Relaxed structures: I4/mmm In(101) on Pm-3m NbO(110)

8 cells of In(101) on 3 of NbO(110), with [10-1] along [1-10]; the film is strained by +3.3% and −4.6% in the plane and +1.6% along its normal. The learned potential PET-MAD placed the film on the substrate, for up to three pairs of terminations. DFT then relaxed up to 6 Å on each side of the interface, with the rest of the substrate held and the rest of the film rigid, and the same atoms of each slab alone.

The interface (In40Nb36O36), relaxed in r2SCAN+rVV10:
112
Lattice="0 5.9516 0 -12.6252 0 0 0 0 38.4" pbc="T T F"
O -8.426 1.115 6.843
O -4.218 1.115 6.843
O -0.009 1.115 6.843
Nb -10.526 1.368 7.268
Nb -6.318 1.368 7.268
Nb -2.109 1.368 7.268
O -10.533 2.928 8.43
O -6.324 2.928 8.43
O -2.116 2.928 8.43
Nb -8.42 0.096 8.593
Nb -4.211 0.096 8.593
Nb -0.003 0.096 8.593
O -8.425 4.314 9.745
O -4.216 4.314 9.745
O -0.008 4.314 9.745
Nb -10.525 1.416 9.912
Nb -6.317 1.416 9.912
Nb -2.108 1.416 9.912
Nb -10.528 4.387 9.875
Nb -6.32 4.387 9.875
Nb -2.111 4.387 9.875
O -8.419 1.402 10.091
O -4.211 1.402 10.091
O -0.002 1.402 10.091
Nb -12.622 3.01 11.437
Nb -8.413 3.01 11.437
Nb -4.205 3.01 11.437
O -10.527 5.912 11.417
O -6.319 5.912 11.417
O -2.11 5.912 11.417
Nb -10.521 1.488 12.917
O -8.417 1.488 12.917
Nb -6.313 1.488 12.917
O -4.208 1.488 12.917
Nb -2.104 1.488 12.917
O 0 1.488 12.917
Nb -10.521 4.464 12.917
O -8.417 4.464 12.917
Nb -6.313 4.464 12.917
O -4.208 4.464 12.917
Nb -2.104 4.464 12.917
O 0 4.464 12.917
Nb -12.624 0.021 14.403
Nb -8.417 0.024 14.398
Nb -4.206 0.024 14.398
O -10.522 2.96 14.375
O -6.312 2.961 14.369
O -2.101 2.96 14.375
O -8.418 4.406 15.809
O -4.207 4.407 15.809
O 0 4.4 15.838
Nb -10.521 1.466 15.901
Nb -6.313 1.47 15.896
Nb -2.104 1.466 15.901
Nb -10.523 4.383 15.914
Nb -6.313 4.388 15.899
Nb -2.102 4.383 15.913
O 0 1.449 15.973
O -8.417 1.453 15.951
O -4.208 1.453 15.95
O -10.533 5.917 17.237
O -6.312 5.915 17.221
O -2.091 5.916 17.236
Nb -8.404 3.082 17.393
Nb -4.22 3.082 17.392
Nb 0 3.075 17.423
O -8.413 4.594 18.727
O -4.211 4.594 18.727
Nb -10.5 4.612 18.77
Nb -6.311 4.621 18.771
Nb -2.126 4.612 18.77
O 0 4.564 18.792
In -6.309 1.73 19.235
In -2.279 1.75 19.262
In -10.35 1.75 19.259
In -0.001 0.44 20.421
In -8.333 0.142 20.835
In -4.294 0.143 20.848
In -6.309 3.674 21.592
In -10.469 3.758 21.672
In -2.145 3.761 21.674
In -12.616 5.453 23.169
In -9.724 1.13 23.462
In -6.311 1.139 23.461
In -2.891 1.141 23.467
In -12.619 2.478 23.51
In -8.293 4.086 23.703
In -4.324 4.096 23.703
In -11.037 2.4 26.197
In -7.88 2.4 26.197
In -4.724 2.4 26.197
In -1.568 2.4 26.197
In -12.615 5.376 26.197
In -9.459 5.376 26.197
In -6.302 5.376 26.197
In -3.146 5.376 26.197
In -11.039 0.611 28.868
In -7.883 0.611 28.868
In -4.727 0.611 28.868
In -1.57 0.611 28.868
In -12.617 3.587 28.868
In -9.461 3.587 28.868
In -6.305 3.587 28.868
In -3.149 3.587 28.868
In -12.617 1.858 31.596
In -9.461 1.858 31.596
In -6.305 1.858 31.596
In -3.148 1.858 31.596
In -11.039 4.833 31.596
In -7.883 4.833 31.596
In -4.726 4.833 31.596
In -1.57 4.833 31.596

The strained slab of I4/mmm In(101) alone (In40), relaxed in r2SCAN+rVV10:
40
Lattice="0 5.9516 0 -12.6252 0 0 0 0 24" pbc="T T F"
In -12.603 2.91 6.607
In -9.444 2.899 6.601
In -6.293 2.9 6.601
In -3.136 2.903 6.604
In -11.015 5.884 6.609
In -7.858 5.877 6.604
In -4.703 5.872 6.601
In -1.547 5.882 6.613
In -12.602 1.182 9.333
In -9.446 1.181 9.334
In -6.292 1.175 9.331
In -3.14 1.176 9.331
In -11.042 4.156 9.332
In -7.886 4.154 9.331
In -4.733 4.151 9.33
In -1.579 4.152 9.333
In -11.032 2.43 12
In -7.876 2.43 12
In -4.72 2.43 12
In -1.563 2.43 12
In -12.61 5.405 12
In -9.454 5.405 12
In -6.298 5.405 12
In -3.141 5.405 12
In -11.035 0.64 14.671
In -7.878 0.64 14.671
In -4.722 0.64 14.671
In -1.566 0.64 14.671
In -12.613 3.616 14.671
In -9.457 3.616 14.671
In -6.3 3.616 14.671
In -3.144 3.616 14.671
In -12.613 1.887 17.399
In -9.456 1.887 17.399
In -6.3 1.887 17.399
In -3.144 1.887 17.399
In -11.034 4.863 17.399
In -7.878 4.863 17.399
In -4.722 4.863 17.399
In -1.565 4.863 17.399
